Relaxed structures: R-3m Ge4As2Te7(0001) on R-3m Bi2Te2S(0001)

1 cell of Ge4As2Te7(0001) on 1 of Bi2Te2S(0001), with [11-20] along [1-210]; the film is strained by +2.8% and +2.8% in the plane and −2.3% along its normal. The learned potential PET-MAD placed the film on the substrate, for up to three pairs of terminations. DFT then relaxed up to 6 Å on each side of the interface, with the rest of the substrate held and the rest of the film rigid, and the same atoms of each slab alone.

The interface (2 As, 6 Bi, 4 Ge, 3 S and 13 Te atoms), relaxed in r2SCAN+rVV10:
28
Lattice="4.2592 0 0 -2.1296 3.6886 0 0 0 64" pbc="T T F"
Te 0.006 0.003 6.681
Bi 2.135 1.235 8.453
S 0.005 2.462 10.195
Bi 0 0 11.919
Te 2.13 1.23 13.696
Te 0 2.459 16.876
Bi 0 0 18.653
S 2.13 1.23 20.383
Bi 0 2.459 22.113
Te 0 0 23.89
Te 2.13 1.23 27.069
Bi 0 2.459 28.846
S -2.124 3.681 30.577
Bi 2.131 1.241 32.307
Te 0.002 2.464 34.086
Te 0.178 0.169 37.086
As 2.37 1.624 38.584
Te 0.171 2.591 40.396
Ge 0.208 0.348 42.058
Te 2.252 1.358 43.804
Ge 0.195 2.812 45.495
Te 0.128 0.131 47.206
Ge 2.316 1.589 48.947
Te 0.132 2.589 50.617
Ge 0.177 0.368 52.394
Te 2.273 1.397 54.004
As 0.167 2.929 55.853
Te 0.136 0.194 57.335

The strained slab of R-3m Ge4As2Te7(0001) alone (2 As, 4 Ge and 7 Te atoms), relaxed in r2SCAN+rVV10:
13
Lattice="4.2592 0 0 -2.1296 3.6886 0 0 0 33.6" pbc="T T F"
Te 0.203 0.14 6.66
As 2.32 1.606 8.136
Te 0.21 2.565 9.952
Ge 0.233 0.334 11.631
Te 2.276 1.345 13.377
Ge 0.219 2.799 15.069
Te 0.153 0.117 16.779
Ge 2.341 1.575 18.52
Te 0.156 2.576 20.19
Ge 0.201 0.355 21.967
Te 2.298 1.383 23.578
As 0.192 2.916 25.426
Te 0.16 0.181 26.909
